Relaxed structures: Fm-3m Mg2Ge(111) on P63/mmc WSe2(0001)

4 cells of Mg2Ge(111) on 7 of WSe2(0001), with [1-10] along [5-4-10]; the film is strained by −2.7% and −2.7% in the plane and +1.4% along its normal. The learned potential PET-MAD placed the film on the substrate, for up to three pairs of terminations. DFT then relaxed up to 6 Å on each side of the interface, with the rest of the substrate held and the rest of the film rigid, and the same atoms of each slab alone.

The interface (28 Ge, 56 Mg, 56 Se and 28 W atoms), relaxed in r2SCAN+rVV10:
168
Lattice="-1.6497 8.5719 0 -6.5986 -5.7146 0 0 0 64" pbc="T T F"
Se -6.592 -1.912 7.078
Se -3.293 -1.912 7.078
Se -4.942 0.946 7.078
Se -1.643 0.946 7.078
Se -6.592 3.803 7.078
Se -3.293 3.803 7.078
Se -1.643 6.66 7.078
W -6.595 -3.817 8.742
W -4.945 -0.959 8.742
W -1.646 -0.959 8.742
W -6.595 1.898 8.742
W -3.296 1.898 8.742
W -4.945 4.755 8.742
W -1.646 4.755 8.742
Se -6.595 -1.912 10.402
Se -3.296 -1.912 10.402
Se -4.945 0.945 10.402
Se -1.646 0.945 10.402
Se -6.595 3.803 10.402
Se -3.296 3.803 10.402
Se -1.646 6.66 10.402
Se -6.599 -3.81 13.718
Se -4.949 -0.952 13.718
Se -1.65 -0.952 13.718
Se -6.599 1.905 13.718
Se -3.299 1.905 13.718
Se -4.949 4.762 13.718
Se -1.65 4.762 13.718
W -6.599 -1.905 15.385
W -3.299 -1.905 15.385
W -4.949 0.952 15.385
W -1.65 0.952 15.385
W -6.599 3.81 15.385
W -3.299 3.81 15.385
W -1.65 6.667 15.385
Se -6.599 -3.81 17.051
Se -4.949 -0.952 17.051
Se -1.65 -0.952 17.051
Se -6.599 1.905 17.051
Se -3.299 1.905 17.051
Se -4.949 4.762 17.051
Se -1.65 4.762 17.051
Se -6.599 -1.905 20.26
Se -3.299 -1.905 20.26
Se -4.949 0.952 20.26
Se -1.65 0.952 20.26
Se -6.599 3.81 20.26
Se -3.299 3.81 20.26
Se -1.65 6.667 20.26
W -6.599 -3.81 21.926
W -4.949 -0.952 21.926
W -1.65 -0.952 21.926
W -6.599 1.905 21.926
W -3.299 1.905 21.926
W -4.949 4.762 21.926
W -1.65 4.762 21.926
Se -6.599 -1.905 23.593
Se -3.299 -1.905 23.593
Se -4.949 0.952 23.593
Se -1.65 0.952 23.593
Se -6.599 3.81 23.593
Se -3.299 3.81 23.593
Se -1.65 6.667 23.593
Se -6.616 -3.785 26.826
Se -4.969 -0.922 26.832
Se -1.67 -0.929 26.809
Se -6.613 1.945 26.833
Se -3.324 1.93 26.847
Se -4.957 4.786 26.833
Se -1.661 4.785 26.827
W -6.614 -1.886 28.498
W -3.313 -1.88 28.491
W -4.98 0.975 28.51
W -1.663 0.962 28.492
W -3.305 3.843 28.508
W -6.618 3.853 28.503
W -1.672 6.698 28.484
Se -6.628 -3.791 30.178
Se -4.965 -0.931 30.181
Se -1.666 -0.937 30.154
Se -3.314 1.92 30.165
Se -6.64 1.953 30.17
Se -4.948 4.801 30.18
Se -1.651 4.805 30.171
Mg -6.628 -1.382 32.935
Mg -3.334 1.486 32.944
Mg -7.431 2.878 32.938
Mg -4.181 5.727 32.938
Ge -4.997 -3.305 33.816
Ge -1.68 -0.445 33.789
Ge -5.795 0.973 33.835
Ge -2.509 3.849 33.822
Mg -4.15 -0.928 34.773
Mg -0.864 1.935 34.77
Mg -4.985 3.362 34.786
Mg -1.685 6.224 34.769
Mg -4.985 -3.292 36.603
Mg -1.677 -0.432 36.598
Mg -5.801 0.986 36.606
Mg -2.506 3.853 36.603
Ge -4.152 -0.917 37.574
Ge -0.859 1.944 37.575
Ge -4.983 3.371 37.575
Ge -1.681 6.23 37.574
Mg -6.631 -1.393 38.508
Mg -3.332 1.464 38.508
Mg -7.456 2.893 38.508
Mg -4.156 5.75 38.508
Mg -4.156 -0.917 40.344
Mg -0.857 1.94 40.344
Mg -4.981 3.369 40.344
Mg -1.682 6.226 40.344
Ge -6.63 -1.394 41.283
Ge -3.331 1.464 41.283
Ge -7.455 2.892 41.283
Ge -4.156 5.75 41.283
Mg -4.981 -3.298 42.222
Mg -1.682 -0.441 42.222
Mg -5.806 0.988 42.222
Mg -2.507 3.845 42.222
Mg -6.631 -1.393 44.058
Mg -3.331 1.464 44.058
Mg -7.455 2.893 44.058
Mg -4.156 5.75 44.058
Ge -4.981 -3.298 44.998
Ge -1.681 -0.441 44.998
Ge -5.805 0.987 44.998
Ge -2.506 3.845 44.998
Mg -4.157 -0.917 45.936
Mg -0.857 1.94 45.936
Mg -4.981 3.369 45.936
Mg -1.682 6.226 45.936
Mg -4.981 -3.298 47.772
Mg -1.682 -0.441 47.772
Mg -5.806 0.988 47.772
Mg -2.506 3.845 47.772
Ge -4.156 -0.917 48.712
Ge -0.856 1.94 48.712
Ge -4.981 3.369 48.712
Ge -1.681 6.226 48.712
Mg -6.631 -1.393 49.65
Mg -3.332 1.464 49.65
Mg -7.456 2.893 49.65
Mg -4.156 5.75 49.65
Mg -4.156 -0.917 51.486
Mg -0.857 1.94 51.486
Mg -4.981 3.369 51.486
Mg -1.682 6.226 51.486
Ge -6.63 -1.394 52.409
Ge -3.33 1.464 52.409
Ge -7.454 2.892 52.409
Ge -4.155 5.75 52.409
Mg -4.98 -3.299 53.368
Mg -1.68 -0.442 53.368
Mg -5.805 0.987 53.368
Mg -2.505 3.844 53.368
Mg -6.629 -1.393 55.173
Mg -3.329 1.464 55.173
Mg -7.454 2.893 55.173
Mg -4.154 5.75 55.173
Ge -4.979 -3.299 56.185
Ge -1.68 -0.442 56.185
Ge -5.804 0.987 56.185
Ge -2.505 3.844 56.185
Mg -4.155 -0.916 56.956
Mg -0.855 1.941 56.956
Mg -4.979 3.37 56.956
Mg -1.68 6.227 56.956

The strained slab of Fm-3m Mg2Ge(111) alone (28 Ge and 56 Mg atoms), relaxed in r2SCAN+rVV10:
84
Lattice="-1.6497 8.5719 0 -6.5986 -5.7146 0 0 0 38.4" pbc="T T F"
Mg -6.634 -1.381 7.253
Mg -3.335 1.477 7.253
Mg -7.459 2.905 7.253
Mg -4.16 5.763 7.253
Ge -4.985 -3.286 8.005
Ge -1.685 -0.429 8.005
Ge -5.809 1 8.005
Ge -2.51 3.857 8.005
Mg -4.159 -0.905 9.008
Mg -0.86 1.953 9.008
Mg -4.984 3.381 9.008
Mg -1.685 6.238 9.008
Mg -4.982 -3.284 10.824
Mg -1.683 -0.426 10.824
Mg -5.807 1.003 10.824
Mg -2.508 3.86 10.824
Ge -4.157 -0.902 11.774
Ge -0.858 1.955 11.774
Ge -4.982 3.384 11.774
Ge -1.683 6.241 11.774
Mg -6.631 -1.377 12.711
Mg -3.332 1.48 12.711
Mg -7.456 2.908 12.711
Mg -4.157 5.766 12.711
Mg -4.156 -0.901 14.547
Mg -0.857 1.956 14.547
Mg -4.981 3.385 14.547
Mg -1.682 6.242 14.547
Ge -6.63 -1.378 15.486
Ge -3.331 1.479 15.486
Ge -7.455 2.908 15.486
Ge -4.156 5.766 15.486
Mg -4.981 -3.282 16.425
Mg -1.682 -0.425 16.425
Mg -5.806 1.004 16.425
Mg -2.507 3.861 16.425
Mg -6.631 -1.377 18.261
Mg -3.331 1.48 18.261
Mg -7.456 2.909 18.261
Mg -4.156 5.766 18.261
Ge -4.981 -3.283 19.201
Ge -1.681 -0.425 19.201
Ge -5.806 1.003 19.201
Ge -2.506 3.861 19.201
Mg -4.157 -0.901 20.139
Mg -0.857 1.956 20.139
Mg -4.981 3.385 20.139
Mg -1.682 6.242 20.139
Mg -4.981 -3.282 21.975
Mg -1.682 -0.425 21.975
Mg -5.806 1.004 21.975
Mg -2.507 3.861 21.975
Ge -4.156 -0.901 22.915
Ge -0.857 1.956 22.915
Ge -4.981 3.384 22.915
Ge -1.681 6.242 22.915
Mg -6.631 -1.377 23.854
Mg -3.332 1.48 23.854
Mg -7.456 2.908 23.854
Mg -4.157 5.766 23.854
Mg -4.156 -0.901 25.69
Mg -0.857 1.956 25.69
Mg -4.981 3.385 25.69
Mg -1.682 6.242 25.69
Ge -6.63 -1.378 26.612
Ge -3.33 1.479 26.612
Ge -7.454 2.908 26.612
Ge -4.155 5.765 26.612
Mg -4.98 -3.283 27.572
Mg -1.681 -0.426 27.572
Mg -5.805 1.003 27.572
Mg -2.505 3.86 27.572
Mg -6.629 -1.377 29.376
Mg -3.33 1.48 29.376
Mg -7.454 2.909 29.376
Mg -4.154 5.766 29.376
Ge -4.98 -3.283 30.388
Ge -1.68 -0.426 30.388
Ge -5.804 1.003 30.388
Ge -2.505 3.86 30.388
Mg -4.155 -0.9 31.159
Mg -0.855 1.957 31.159
Mg -4.98 3.386 31.159
Mg -1.68 6.243 31.159
